Relaxed structures: Pm-3m CsCl(100) on Pnma CsPbBr3(010)

4 cells of CsCl(100) on 1 of CsPbBr3(010), with [010] along [001]; the film is strained by +3.0% and −3.0% in the plane and +0.0% along its normal. The learned potential PET-MAD placed the film on the substrate, for up to three pairs of terminations. DFT then relaxed up to 6 Å on each side of the interface, with the rest of the substrate held and the rest of the film rigid, and the same atoms of each slab alone.

The interface (24 Br, 20 Cl, 28 Cs and 8 Pb atoms), relaxed in r2SCAN+rVV10:
80
Lattice="7.9385 0 0 0 8.429 0 0 0 57.6" pbc="T T F"
Br 0.334 0.029 7.245
Br 3.622 4.257 7.25
Cs 7.91 3.66 7.532
Cs 4.011 7.874 7.532
Br 5.485 1.664 9.851
Br 6.424 5.88 9.854
Pb 3.96 4.213 10.172
Pb 0.011 8.424 10.169
Br 1.503 2.573 10.642
Br 2.468 6.785 10.641
Cs 3.791 0.582 13.204
Br 4.482 4.184 13.204
Cs 0.179 4.796 13.204
Br 7.426 8.398 13.204
Br 1.507 2.561 15.735
Br 2.463 6.776 15.735
Pb 0 0 16.143
Pb 3.969 4.215 16.143
Br 5.476 1.653 16.551
Br 6.432 5.868 16.551
Br 0.513 0.031 19.082
Cs 7.76 3.633 19.082
Br 3.457 4.245 19.082
Cs 4.148 7.847 19.082
Br 5.476 1.653 21.613
Br 6.432 5.868 21.613
Pb 0 0 22.021
Pb 3.969 4.215 22.021
Br 1.507 2.561 22.43
Br 2.463 6.776 22.43
Br 4.598 4.146 24.945
Br 7.318 8.363 24.948
Cs 3.703 0.581 25.027
Cs 0.274 4.798 25.029
Br 1.556 2.52 27.582
Br 2.433 6.731 27.586
Pb 7.853 0.02 27.891
Pb 4.072 4.233 27.89
Br 5.273 1.462 28.59
Br 6.656 5.683 28.575
Cl 0.243 0.251 30.674
Cl 3.77 4.465 30.676
Cs 5.994 2.377 32.045
Cs 5.961 6.591 32.034
Cs 2.023 2.346 32.376
Cs 1.998 6.567 32.377
Cl 4.047 0.251 34.165
Cl 7.915 4.465 34.162
Cl 0.009 0.248 34.373
Cl 4.013 4.463 34.373
Cs 2.012 2.354 36.322
Cs 5.981 2.354 36.322
Cs 2.012 6.569 36.322
Cs 5.981 6.569 36.322
Cl 0.027 0.247 38.368
Cl 3.996 0.247 38.368
Cl 0.027 4.462 38.368
Cl 3.996 4.462 38.368
Cs 2.012 2.354 40.413
Cs 5.981 2.354 40.413
Cs 2.012 6.569 40.413
Cs 5.981 6.569 40.413
Cl 0.027 0.247 42.458
Cl 3.996 0.247 42.458
Cl 0.027 4.462 42.458
Cl 3.996 4.462 42.458
Cs 2.012 2.354 44.504
Cs 5.981 2.354 44.504
Cs 2.012 6.569 44.504
Cs 5.981 6.569 44.504
Cl 3.992 0.247 46.437
Cl 0.023 4.461 46.437
Cl 0.029 0.248 46.65
Cl 3.998 4.463 46.65
Cs 2.017 2.36 48.605
Cs 5.98 2.352 48.6
Cs 2.011 6.567 48.6
Cs 5.986 6.574 48.605
Cl 3.992 0.246 50.286
Cl 0.022 4.46 50.286

The strained slab of Pm-3m CsCl(100) alone (20 Cl and 20 Cs atoms), relaxed in r2SCAN+rVV10:
40
Lattice="7.9385 0 0 0 8.429 0 0 0 33.6" pbc="T T F"
Cl 0.029 0.229 6.972
Cl 3.998 4.444 6.972
Cs 2.014 2.337 8.607
Cs 5.984 2.337 8.608
Cs 2.015 6.551 8.608
Cs 5.984 6.551 8.607
Cl 3.998 0.229 10.549
Cl 0.029 4.443 10.549
Cl 0.028 0.229 10.778
Cl 3.998 4.443 10.778
Cs 2.013 2.336 12.71
Cs 5.983 2.336 12.71
Cs 2.013 6.55 12.71
Cs 5.983 6.55 12.71
Cl 0.029 0.228 14.756
Cl 3.998 0.228 14.756
Cl 0.029 4.443 14.756
Cl 3.998 4.443 14.756
Cs 2.013 2.336 16.801
Cs 5.983 2.336 16.801
Cs 2.013 6.55 16.801
Cs 5.983 6.55 16.801
Cl 0.029 0.228 18.847
Cl 3.998 0.228 18.847
Cl 0.029 4.443 18.847
Cl 3.998 4.443 18.847
Cs 2.013 2.336 20.892
Cs 5.983 2.336 20.892
Cs 2.013 6.55 20.892
Cs 5.983 6.55 20.892
Cl 3.994 0.228 22.825
Cl 0.025 4.442 22.825
Cl 0.03 0.229 23.038
Cl 4 4.444 23.038
Cs 2.018 2.341 24.993
Cs 5.981 2.333 24.988
Cs 2.012 6.548 24.988
Cs 5.987 6.555 24.993
Cl 3.993 0.227 26.674
Cl 0.024 4.441 26.674

The interface (24 Br, 20 Cl, 28 Cs and 8 Pb atoms), relaxed in r2SCAN+rVV10:
80
Lattice="7.9385 0 0 0 8.429 0 0 0 56" pbc="T T F"
Br 0.334 0.029 6.815
Br 3.622 4.257 6.819
Cs 7.91 3.66 7.102
Cs 4.011 7.874 7.102
Br 5.485 1.664 9.421
Br 6.424 5.88 9.424
Pb 3.96 4.213 9.742
Pb 0.011 8.424 9.738
Br 1.503 2.573 10.211
Br 2.468 6.785 10.211
Cs 3.791 0.582 12.773
Br 4.482 4.184 12.773
Cs 0.179 4.796 12.773
Br 7.426 8.398 12.773
Br 1.507 2.561 15.304
Br 2.463 6.776 15.304
Pb 0 0 15.712
Pb 3.969 4.215 15.712
Br 5.476 1.653 16.121
Br 6.432 5.868 16.121
Br 0.513 0.031 18.652
Cs 7.76 3.633 18.652
Br 3.457 4.245 18.652
Cs 4.148 7.847 18.652
Br 5.476 1.653 21.183
Br 6.432 5.868 21.183
Pb 0 0 21.591
Pb 3.969 4.215 21.591
Br 1.507 2.561 21.999
Br 2.463 6.776 21.999
Cs 3.972 0.391 24.507
Cs 7.933 4.609 24.505
Br 7.787 0.109 24.628
Br 4.12 4.327 24.629
Br 1.936 2.322 26.867
Br 2.029 6.534 26.869
Br 5.989 2.308 26.984
Br 5.914 6.526 26.986
Pb 0.005 0.183 27.606
Pb 3.961 4.396 27.605
Cs 3.962 0.221 29.276
Cs 7.935 4.436 29.276
Cl 1.977 2.326 30.903
Cl 5.944 2.33 30.933
Cl 1.975 6.545 30.903
Cl 5.947 6.542 30.934
Cs 7.932 0.217 32.838
Cs 3.956 4.431 32.837
Cs 3.962 0.214 33.101
Cs 7.928 4.429 33.1
Cl 1.976 2.321 35.024
Cl 5.945 2.321 35.024
Cl 1.976 6.536 35.024
Cl 5.945 6.536 35.024
Cs 3.96 0.214 37.069
Cs 7.929 0.214 37.069
Cs 3.96 4.429 37.069
Cs 7.929 4.429 37.069
Cl 1.976 2.321 39.114
Cl 5.945 2.321 39.114
Cl 1.976 6.536 39.114
Cl 5.945 6.536 39.114
Cs 3.96 0.214 41.16
Cs 7.929 0.214 41.16
Cs 3.96 4.429 41.16
Cs 7.929 4.429 41.16
Cl 1.976 2.321 43.205
Cl 5.945 2.321 43.205
Cl 1.976 6.536 43.205
Cl 5.945 6.536 43.205
Cs 7.934 0.214 45.127
Cs 3.965 4.428 45.127
Cs 3.965 0.213 45.405
Cs 7.934 4.428 45.405
Cl 1.978 2.318 47.331
Cl 5.957 2.318 47.328
Cl 1.988 6.532 47.328
Cl 5.947 6.532 47.331
Cs 7.936 0.204 49.005
Cs 3.967 4.419 49.005

The strained slab of Pm-3m CsCl(100) alone (20 Cl and 20 Cs atoms), relaxed in r2SCAN+rVV10:
40
Lattice="7.9385 0 0 0 8.429 0 0 0 33.6" pbc="T T F"
Cs 3.969 0.188 6.984
Cs -0.001 4.403 6.984
Cl 1.984 2.297 8.586
Cl 5.951 2.299 8.585
Cl 1.981 6.513 8.585
Cl 5.953 6.511 8.586
Cs 7.934 0.193 10.488
Cs 3.965 4.407 10.488
Cs 3.965 0.194 10.805
Cs 7.934 4.408 10.805
Cl 1.978 2.302 12.71
Cl 5.948 2.302 12.71
Cl 1.978 6.516 12.71
Cl 5.948 6.516 12.71
Cs 3.963 0.195 14.755
Cs 7.932 0.195 14.755
Cs 3.963 4.409 14.755
Cs 7.932 4.409 14.755
Cl 1.978 2.302 16.801
Cl 5.948 2.302 16.801
Cl 1.978 6.516 16.801
Cl 5.948 6.516 16.801
Cs 3.963 0.195 18.846
Cs 7.932 0.195 18.846
Cs 3.963 4.409 18.846
Cs 7.932 4.409 18.846
Cl 1.978 2.302 20.892
Cl 5.948 2.302 20.892
Cl 1.978 6.516 20.892
Cl 5.948 6.516 20.892
Cs 7.937 0.194 22.814
Cs 3.967 4.409 22.814
Cs 3.968 0.193 23.092
Cs 7.937 4.408 23.092
Cl 1.981 2.298 25.018
Cl 5.96 2.298 25.015
Cl 1.991 6.513 25.015
Cl 5.95 6.513 25.018
Cs 0 0.184 26.692
Cs 3.97 4.399 26.692

The interface (24 Br, 20 Cl, 28 Cs and 8 Pb atoms), relaxed in r2SCAN+rVV10:
80
Lattice="7.9385 0 0 0 8.429 0 0 0 56" pbc="T T F"
Br 1.505 2.503 6.577
Br 2.477 6.724 6.577
Pb 3.928 4.142 6.8
Pb 0.044 8.354 6.8
Br 5.606 1.722 7.358
Br 6.309 5.936 7.365
Br 0.515 0.004 9.625
Br 3.457 4.221 9.63
Cs 7.768 3.653 9.676
Cs 4.153 7.87 9.675
Br 5.476 1.653 12.222
Br 6.432 5.868 12.222
Pb 0 0 12.63
Pb 3.969 4.215 12.63
Br 1.507 2.561 13.039
Br 2.463 6.776 13.039
Cs 3.791 0.582 15.569
Br 4.482 4.184 15.569
Cs 0.179 4.796 15.569
Br 7.426 8.398 15.569
Br 1.507 2.561 18.101
Br 2.463 6.776 18.101
Pb 0 0 18.509
Pb 3.969 4.215 18.509
Br 5.476 1.653 18.917
Br 6.432 5.868 18.917
Br 0.513 0.031 21.448
Cs 7.76 3.633 21.448
Br 3.457 4.245 21.448
Cs 4.148 7.847 21.448
Br 5.641 1.74 23.86
Br 6.266 5.965 23.854
Pb 3.992 4.144 24.466
Pb 7.93 8.362 24.463
Br 1.646 2.365 24.586
Br 2.324 6.566 24.587
Cs 3.988 0.369 26.736
Cs 7.898 4.585 26.731
Br 4.316 3.948 27.506
Br 7.663 8.187 27.495
Cl 0.293 3.31 29.707
Cl 4.086 7.519 29.721
Cs 6.217 1.148 31.172
Cs 6.153 5.394 31.217
Cs 2.234 5.367 31.35
Cs 2.203 1.196 31.372
Cl 4.244 3.266 33.243
Cl 0.219 7.481 33.236
Cl 0.234 3.275 33.469
Cl 4.218 7.489 33.468
Cs 2.23 1.163 35.394
Cs 6.199 1.163 35.394
Cs 2.23 5.378 35.394
Cs 6.199 5.378 35.394
Cl 0.246 3.27 37.439
Cl 4.215 3.27 37.439
Cl 0.246 7.485 37.439
Cl 4.215 7.485 37.439
Cs 2.23 1.163 39.485
Cs 6.199 1.163 39.485
Cs 2.23 5.378 39.485
Cs 6.199 5.378 39.485
Cl 0.246 3.27 41.53
Cl 4.215 3.27 41.53
Cl 0.246 7.485 41.53
Cl 4.215 7.485 41.53
Cs 2.23 1.163 43.576
Cs 6.199 1.163 43.576
Cs 2.23 5.378 43.576
Cs 6.199 5.378 43.576
Cl 4.211 3.27 45.508
Cl 0.241 7.485 45.508
Cl 0.247 3.271 45.722
Cl 4.216 7.486 45.722
Cs 2.229 1.161 47.672
Cs 6.204 1.169 47.677
Cs 2.235 5.383 47.677
Cs 6.198 5.375 47.672
Cl 4.21 3.269 49.358
Cl 0.241 7.484 49.358
